Relaxed structures: I4/mmm Dy2O2Te(101) on P42/mnm TiO2(110)

3 cells of Dy2O2Te(101) on 4 of TiO2(110), with [13-1] along [1-12]; the film is strained by +1.1% and +0.1% in the plane and −0.1% along its normal. The learned potential PET-MAD placed the film on the substrate, for up to three pairs of terminations. DFT then relaxed up to 6 Å on each side of the interface, with the rest of the substrate held and the rest of the film rigid, and the same atoms of each slab alone.

The strained slab of I4/mmm Dy2O2Te(101) alone (36 Dy, 36 O and 18 Te atoms), relaxed in r2SCAN+rVV10:
90
Lattice="5.9148 6.4877 0 -5.9148 6.4877 0 0 0 33.6" pbc="T T F"
Dy -2.439 4.03 6.543
Dy 1.5 4.014 6.544
Dy -0.466 10.498 6.544
O -4.413 4.971 6.553
O -0.467 4.976 6.553
O 3.475 4.952 6.553
Te -0.471 1.713 7.474
Te -2.44 8.195 7.477
Te 1.508 8.2 7.474
O -2.44 4.739 8.5
O 1.503 4.736 8.498
O -0.468 11.222 8.498
Dy -4.413 5.769 8.663
Dy -0.467 5.771 8.663
Dy 3.475 5.765 8.659
Dy -2.44 3.113 10.028
Dy 1.502 3.112 10.029
Dy -0.468 9.6 10.029
O -0.469 4.185 10.298
O 3.474 4.184 10.297
O 1.503 10.672 10.298
Te -0.473 0.655 11.217
Te -2.444 7.143 11.218
Te 1.499 7.143 11.217
O -2.44 3.622 12.161
O 1.503 3.622 12.161
O -0.469 10.11 12.161
Dy -0.468 4.648 12.483
Dy 3.475 4.648 12.483
Dy 1.504 11.135 12.483
Dy 1.504 2.001 13.693
Dy -0.468 8.488 13.693
Dy 3.475 8.488 13.693
O -0.468 3.026 14.015
O -2.439 9.514 14.015
O 1.504 9.514 14.015
Te -2.439 5.979 14.946
Te 1.504 5.979 14.946
Te 5.448 5.979 14.946
O 1.503 2.449 15.876
O -0.469 8.937 15.876
O 3.475 8.937 15.876
Dy -0.468 3.475 16.198
Dy -2.44 9.963 16.198
Dy 1.504 9.963 16.198
Dy -4.411 7.316 17.408
Dy -0.468 7.316 17.408
Dy 3.475 7.316 17.408
O -0.468 1.854 17.73
O -2.439 8.342 17.73
O 1.504 8.342 17.73
Te -2.439 4.807 18.661
Te 1.504 4.807 18.661
Te -0.467 11.295 18.661
O -4.412 7.764 19.591
O -0.469 7.764 19.591
O 3.475 7.764 19.591
Dy -0.468 2.303 19.913
Dy -2.44 8.79 19.913
Dy 1.504 8.79 19.913
Dy -4.411 6.143 21.123
Dy -0.468 6.143 21.123
Dy 3.475 6.143 21.123
O -0.468 0.682 21.445
O -2.439 7.169 21.445
O 1.504 7.169 21.445
Te -2.439 3.634 22.376
Te 1.504 3.634 22.376
Te -0.467 10.122 22.376
O -4.411 6.602 23.308
O -0.467 6.602 23.308
O 3.476 6.602 23.308
Dy -0.468 1.191 23.573
Dy -2.439 7.679 23.573
Dy 1.504 7.679 23.573
Dy -4.41 5.019 24.925
Dy -0.467 5.019 24.925
Dy 3.476 5.019 24.925
O -2.438 6.051 25.109
O 1.505 6.051 25.109
O 5.448 6.051 25.109
Te 1.504 2.599 26.13
Te -0.467 9.087 26.13
Te 3.476 9.087 26.13
O -4.41 5.81 27.073
O -0.467 5.81 27.073
O 3.476 5.81 27.073
Dy -2.438 6.755 27.081
Dy 1.506 6.755 27.081
Dy 5.449 6.755 27.081
